Relaxed structures: Cr(110) on Ta2C(01−12) (anti-CdI2 structure)

The metal film is strained to fit the substrate, and the learned potential PET-MAD placed it. DFT then relaxed the substrate's upper half and the film's two nearest planes, with the rest of the film rigid.

The substrate's slab alone (15 C and 30 Ta atoms), relaxed in r2SCAN+rVV10:
45
Lattice="3.1028 7.2948 0 -9.3085 0 0 0 0 26.6918" pbc="T T F"
Ta -4.653 5.422 5.5
Ta -1.55 5.422 5.5
Ta 1.553 5.422 5.5
C -6.204 3.929 5.597
C -3.102 3.929 5.597
C 0.001 3.929 5.597
Ta -7.756 2.494 6.101
Ta -4.653 2.494 6.101
Ta -1.55 2.494 6.101
Ta -6.205 0.162 7.158
Ta -3.102 0.162 7.158
Ta 0.001 0.162 7.158
C -4.653 5.945 7.527
C -1.551 5.945 7.527
C 1.552 5.945 7.527
Ta -6.205 4.449 7.847
Ta -3.102 4.449 7.847
Ta 0.001 4.449 7.847
Ta -7.757 2.131 8.99
Ta -4.654 2.131 8.99
Ta -1.551 2.131 8.99
C -6.206 0.624 9.308
C -3.103 0.624 9.308
C 0 0.624 9.308
Ta -4.654 6.418 9.619
Ta -1.551 6.418 9.619
Ta 1.551 6.418 9.619
Ta -6.207 4.099 10.765
Ta -3.104 4.099 10.765
Ta -0.001 4.099 10.765
C -7.758 2.603 11.085
C -4.655 2.603 11.085
C -1.552 2.603 11.085
Ta -6.206 1.091 11.456
Ta -3.103 1.091 11.456
Ta 0 1.091 11.456
Ta -4.655 6.052 12.511
Ta -1.552 6.052 12.511
Ta 1.551 6.052 12.511
C -6.207 4.618 13.012
C -3.104 4.618 13.012
C -0.001 4.618 13.012
Ta -7.758 3.126 13.11
Ta -4.655 3.126 13.11
Ta -1.552 3.126 13.11

The strained film alone (48 Cr atoms), relaxed in r2SCAN+rVV10:
48
Lattice="3.1028 7.2948 0 -9.3085 0 0 0 0 26.6918" pbc="T T F"
Cr -6.741 1 15.268
Cr -2.086 1 15.268
Cr -4.672 2.215 15.268
Cr -0.018 2.215 15.268
Cr -7.258 3.431 15.268
Cr -2.604 3.431 15.268
Cr -5.189 4.647 15.268
Cr -0.535 4.647 15.268
Cr -3.121 5.863 15.268
Cr 1.534 5.863 15.268
Cr -5.706 7.079 15.268
Cr -1.052 7.079 15.268
Cr -5.448 0.391 17.385
Cr -0.793 0.391 17.385
Cr -8.033 1.607 17.385
Cr -3.379 1.607 17.385
Cr -5.965 2.823 17.385
Cr -1.311 2.823 17.385
Cr -3.896 4.039 17.385
Cr 0.758 4.039 17.385
Cr -6.482 5.255 17.385
Cr -1.828 5.255 17.385
Cr -4.413 6.47 17.385
Cr 0.241 6.47 17.385
Cr -6.741 0.999 19.504
Cr -2.086 0.999 19.504
Cr -4.672 2.215 19.504
Cr -0.018 2.215 19.504
Cr -7.258 3.431 19.504
Cr -2.604 3.431 19.504
Cr -5.189 4.646 19.504
Cr -0.535 4.646 19.504
Cr -3.121 5.862 19.504
Cr 1.534 5.862 19.504
Cr -5.706 7.078 19.504
Cr -1.052 7.078 19.504
Cr -5.448 0.391 21.587
Cr -0.794 0.391 21.587
Cr -8.033 1.607 21.587
Cr -3.379 1.607 21.587
Cr -5.965 2.823 21.587
Cr -1.311 2.823 21.587
Cr -3.896 4.039 21.587
Cr 0.758 4.039 21.587
Cr -6.482 5.254 21.587
Cr -1.828 5.254 21.587
Cr -4.413 6.47 21.587
Cr 0.241 6.47 21.587
